Relaxed crystal structures

CuGeAsTe (Pmn21), relaxed in HSE06:
{"group": "Pmn2_1", "cell": {"a": 4.086, "b": 8.266, "c": 5.797}, "sites": [["Cu", "2a", 0, 0.361, 0], ["Ge", "2a", 0, 0.8884, -0.0021], ["As", "2a", 0, 0.1317, 0.7522], ["Te", "2a", 0, 0.6246, 0.7601]]}
